Relaxed structures: Hf2ZrIr9

In Hf2ZrIr9, one Hf atom in 4 was replaced by Na or Ta. All runs used one cell of 24 atoms, in which the atoms and the lattice relaxed.

Hf2ZrIr9 (P4/mmm), relaxed in PBEsol (our DFT code):
{"group": "P4/mmm", "cell": {"a": 3.924, "c": 11.793}, "sites": [["Hf", "2g", 0, 0, 0.3337], ["Ir", "1c", 0.5, 0.5, 0], ["Ir", "2e", 0, 0.5, 0.5], ["Ir", "2h", 0.5, 0.5, 0.3335], ["Ir", "4i", 0, 0.5, 0.1674], ["Zr", "1a", 0, 0, 0]]}

Hf2ZrIr9 (P4/mmm), relaxed in SOGGA (VASP):
{"group": "P4/mmm", "cell": {"a": 3.911, "c": 11.754}, "sites": [["Hf", "2g", 0, 0, 0.3338], ["Ir", "1c", 0.5, 0.5, 0], ["Ir", "2e", 0, 0.5, 0.5], ["Ir", "2h", 0.5, 0.5, 0.3336], ["Ir", "4i", 0, 0.5, 0.1676], ["Zr", "1a", 0, 0, 0]]}

Hf2ZrIr9 (P4/mmm), relaxed in r2SCAN+D3(BJ)+SOC (our DFT code):
{"group": "P4/mmm", "cell": {"a": 3.929, "c": 11.81}, "sites": [["Hf", "2g", 0, 0, 0.3338], ["Ir", "1c", 0.5, 0.5, 0], ["Ir", "2e", 0, 0.5, 0.5], ["Ir", "2h", 0.5, 0.5, 0.3336], ["Ir", "4i", 0, 0.5, 0.1676], ["Zr", "1a", 0, 0, 0]]}

Hf2ZrIr9 (P4/mmm), relaxed in HSE06 (our DFT code):
{"group": "P4/mmm", "cell": {"a": 3.932, "c": 11.805}, "sites": [["Hf", "2g", 0, 0, 0.3337], ["Ir", "1c", 0.5, 0.5, 0], ["Ir", "2e", 0, 0.5, 0.5], ["Ir", "2h", 0.5, 0.5, 0.3334], ["Ir", "4i", 0, 0.5, 0.1671], ["Zr", "1a", 0, 0, 0]]}

Hf2ZrIr9 (P4/mmm), relaxed in HSEsol (our DFT code):
{"group": "P4/mmm", "cell": {"a": 3.907, "c": 11.727}, "sites": [["Hf", "2g", 0, 0, 0.3337], ["Ir", "1c", 0.5, 0.5, 0], ["Ir", "2e", 0, 0.5, 0.5], ["Ir", "2h", 0.5, 0.5, 0.3334], ["Ir", "4i", 0, 0.5, 0.1672], ["Zr", "1a", 0, 0, 0]]}

Na substituting for Hf in Hf2ZrIr9 (P4/mmm), 1 in 4, relaxed in r2SCAN (our DFT code):
{"group": "I4mm", "cell": {"a": 5.578, "c": 23.562}, "sites": [["Hf", "2a", 0, 0, 0.3333], ["Hf", "2a", 0, 0, 0.6669], ["Hf", "2a", 0, 0, 0.8308], ["Ir", "4b", 0, 0.5, 0.1667], ["Ir", "4b", 0, 0.5, 0.3333], ["Ir", "4b", 0, 0.5, 0.4999], ["Ir", "8c", 0.2481, 0.2481, 0.0843], ["Ir", "8c", 0.2484, 0.2484, 0.2495], ["Ir", "8c", 0.2499, 0.2499, 0.4162], ["Na", "2a", 0, 0, 0.167], ["Zr", "2a", 0, 0, 0.5025], ["Zr", "2a", 0, 0, 0.9997]]}

Na substituting for Hf in Hf2ZrIr9 (P4/mmm), 1 in 4, relaxed in PBEsol (our DFT code):
{"group": "I4mm", "cell": {"a": 5.548, "c": 23.464}, "sites": [["Hf", "2a", 0, 0, 0.3332], ["Hf", "2a", 0, 0, 0.6668], ["Hf", "2a", 0, 0, 0.8311], ["Ir", "4b", 0, 0.5, 0.1667], ["Ir", "4b", 0, 0.5, 0.3333], ["Ir", "4b", 0, 0.5, 0.4999], ["Ir", "8c", 0.2485, 0.2485, 0.0841], ["Ir", "8c", 0.2487, 0.2487, 0.2496], ["Ir", "8c", 0.25, 0.25, 0.4163], ["Na", "2a", 0, 0, 0.1669], ["Zr", "2a", 0, 0, 0.5022], ["Zr", "2a", 0, 0, 0.9999]]}

Na substituting for Hf in Hf2ZrIr9 (P4/mmm), 1 in 4, relaxed in SOGGA (VASP):
{"group": "I4mm", "cell": {"a": 5.53, "c": 23.393}, "sites": [["Hf", "2a", 0, 0, 0.3331], ["Hf", "2a", 0, 0, 0.6669], ["Hf", "2a", 0, 0, 0.8312], ["Ir", "4b", 0, 0.5, 0.1668], ["Ir", "4b", 0, 0.5, 0.3332], ["Ir", "4b", 0, 0.5, 0.4999], ["Ir", "8c", 0.2487, 0.2487, 0.0842], ["Ir", "8c", 0.2489, 0.2489, 0.2496], ["Ir", "8c", 0.2499, 0.2499, 0.4162], ["Na", "2a", 0, 0, 0.167], ["Zr", "2a", 0, 0, 0.502], ["Zr", "2a", 0, 0, 0.9999]]}

Na substituting for Hf in Hf2ZrIr9 (P4/mmm), 1 in 4, relaxed in r2SCAN+D3(BJ)+SOC (our DFT code):
{"group": "I4mm", "cell": {"a": 5.555, "c": 23.49}, "sites": [["Hf", "2a", 0, 0, 0.3333], ["Hf", "2a", 0, 0, 0.6669], ["Hf", "2a", 0, 0, 0.8309], ["Ir", "4b", 0, 0.5, 0.1667], ["Ir", "4b", 0, 0.5, 0.3332], ["Ir", "4b", 0, 0.5, 0.5], ["Ir", "8c", 0.2482, 0.2482, 0.0844], ["Ir", "8c", 0.2484, 0.2484, 0.2495], ["Ir", "8c", 0.25, 0.25, 0.4162], ["Na", "2a", 0, 0, 0.167], ["Zr", "2a", 0, 0, 0.5023], ["Zr", "2a", 0, 0, 0.9998]]}

Na substituting for Hf in Hf2ZrIr9 (P4/mmm), 1 in 4, relaxed in HSE06 (our DFT code):
{"group": "I4mm", "cell": {"a": 5.559, "c": 23.484}, "sites": [["Hf", "2a", 0, 0, 0.3332], ["Hf", "2a", 0, 0, 0.6669], ["Hf", "2a", 0, 0, 0.8309], ["Ir", "4b", 0, 0.5, 0.1666], ["Ir", "4b", 0, 0.5, 0.3334], ["Ir", "4b", 0, 0.5, 0.4999], ["Ir", "8c", 0.2488, 0.2488, 0.084], ["Ir", "8c", 0.2491, 0.2491, 0.2496], ["Ir", "8c", 0.2499, 0.2499, 0.4164], ["Na", "2a", 0, 0, 0.1669], ["Zr", "2a", 0, 0, 0.5024], ["Zr", "2a", 0, 0, 0.9999]]}

Na substituting for Hf in Hf2ZrIr9 (P4/mmm), 1 in 4, relaxed in HSEsol (our DFT code):
{"group": "I4mm", "cell": {"a": 5.522, "c": 23.321}, "sites": [["Hf", "2a", 0, 0, 0.3332], ["Hf", "2a", 0, 0, 0.6668], ["Hf", "2a", 0, 0, 0.8309], ["Ir", "4b", 0, 0.5, 0.1666], ["Ir", "4b", 0, 0.5, 0.3333], ["Ir", "4b", 0, 0.5, 0.4999], ["Ir", "8c", 0.2485, 0.2485, 0.0841], ["Ir", "8c", 0.2489, 0.2489, 0.2495], ["Ir", "8c", 0.2499, 0.2499, 0.4164], ["Na", "2a", 0, 0, 0.1669], ["Zr", "2a", 0, 0, 0.5024], ["Zr", "2a", 0, 0, 0.9999]]}

Ta substituting for Hf in Hf2ZrIr9 (P4/mmm), 1 in 4, relaxed in r2SCAN (our DFT code):
{"group": "I4mm", "cell": {"a": 5.569, "c": 23.643}, "sites": [["Hf", "2a", 0, 0, 0.3333], ["Hf", "2a", 0, 0, 0.6669], ["Hf", "2a", 0, 0, 0.833], ["Ir", "4b", 0, 0.5, 0.0005], ["Ir", "4b", 0, 0.5, 0.1668], ["Ir", "4b", 0, 0.5, 0.3327], ["Ir", "8c", 0.2474, 0.2474, 0.2488], ["Ir", "8c", 0.2475, 0.2475, 0.085], ["Ir", "8c", 0.25, 0.25, 0.4162], ["Ta", "2a", 0, 0, 0.1669], ["Zr", "2a", 0, 0, 0.5], ["Zr", "2a", 0, 0, 0.9999]]}

Ta substituting for Hf in Hf2ZrIr9 (P4/mmm), 1 in 4, relaxed in PBEsol (our DFT code):
{"group": "I4mm", "cell": {"a": 5.542, "c": 23.534}, "sites": [["Hf", "2a", 0, 0, 0.3333], ["Hf", "2a", 0, 0, 0.6668], ["Hf", "2a", 0, 0, 0.8331], ["Ir", "4b", 0, 0.5, 0.0005], ["Ir", "4b", 0, 0.5, 0.1668], ["Ir", "4b", 0, 0.5, 0.3328], ["Ir", "8c", 0.2476, 0.2476, 0.2489], ["Ir", "8c", 0.2477, 0.2477, 0.0848], ["Ir", "8c", 0.25, 0.25, 0.4163], ["Ta", "2a", 0, 0, 0.1668], ["Zr", "2a", 0, 0, 0.5], ["Zr", "2a", 0, 0, 0.9999]]}

Ta substituting for Hf in Hf2ZrIr9 (P4/mmm), 1 in 4, relaxed in SOGGA (VASP):
{"group": "I4mm", "cell": {"a": 5.524, "c": 23.46}, "sites": [["Hf", "2a", 0, 0, 0.3332], ["Hf", "2a", 0, 0, 0.6669], ["Hf", "2a", 0, 0, 0.8331], ["Ir", "4b", 0, 0.5, 0.0004], ["Ir", "4b", 0, 0.5, 0.1668], ["Ir", "4b", 0, 0.5, 0.3327], ["Ir", "8c", 0.2479, 0.2479, 0.249], ["Ir", "8c", 0.248, 0.248, 0.0848], ["Ir", "8c", 0.25, 0.25, 0.4162], ["Ta", "2a", 0, 0, 0.1669], ["Zr", "2a", 0, 0, 0.5], ["Zr", "2a", 0, 0, 0.9999]]}

Ta substituting for Hf in Hf2ZrIr9 (P4/mmm), 1 in 4, relaxed in r2SCAN+D3(BJ)+SOC (our DFT code):
{"group": "I4mm", "cell": {"a": 5.548, "c": 23.556}, "sites": [["Hf", "2a", 0, 0, 0.3333], ["Hf", "2a", 0, 0, 0.6669], ["Hf", "2a", 0, 0, 0.833], ["Ir", "4b", 0, 0.5, 0.0005], ["Ir", "4b", 0, 0.5, 0.1668], ["Ir", "4b", 0, 0.5, 0.3327], ["Ir", "8c", 0.2476, 0.2476, 0.2489], ["Ir", "8c", 0.2477, 0.2477, 0.0849], ["Ir", "8c", 0.25, 0.25, 0.4162], ["Ta", "2a", 0, 0, 0.1669], ["Zr", "2a", 0, 0, 0.5001], ["Zr", "2a", 0, 0, 0.9999]]}

Ta substituting for Hf in Hf2ZrIr9 (P4/mmm), 1 in 4, relaxed in HSE06 (our DFT code):
{"group": "I4mm", "cell": {"a": 5.549, "c": 23.564}, "sites": [["Hf", "2a", 0, 0, 0.3333], ["Hf", "2a", 0, 0, 0.6668], ["Hf", "2a", 0, 0, 0.8332], ["Ir", "4b", 0, 0.5, 0.0005], ["Ir", "4b", 0, 0.5, 0.1667], ["Ir", "4b", 0, 0.5, 0.3328], ["Ir", "8c", 0.2476, 0.2476, 0.2488], ["Ir", "8c", 0.2477, 0.2477, 0.0848], ["Ir", "8c", 0.25, 0.25, 0.4164], ["Ta", "2a", 0, 0, 0.1668], ["Zr", "2a", 0, 0, 0.5], ["Zr", "2a", 0, 0, 0.9999]]}

Ta substituting for Hf in Hf2ZrIr9 (P4/mmm), 1 in 4, relaxed in HSEsol (our DFT code):
{"group": "I4mm", "cell": {"a": 5.514, "c": 23.413}, "sites": [["Hf", "2a", 0, 0, 0.3333], ["Hf", "2a", 0, 0, 0.6668], ["Hf", "2a", 0, 0, 0.8332], ["Ir", "4b", 0, 0.5, 0.0005], ["Ir", "4b", 0, 0.5, 0.1667], ["Ir", "4b", 0, 0.5, 0.3328], ["Ir", "8c", 0.2477, 0.2477, 0.2488], ["Ir", "8c", 0.2478, 0.2478, 0.0848], ["Ir", "8c", 0.25, 0.25, 0.4164], ["Ta", "2a", 0, 0, 0.1668], ["Zr", "2a", 0, 0, 0.4999], ["Zr", "2a", 0, 0, 0.9999]]}
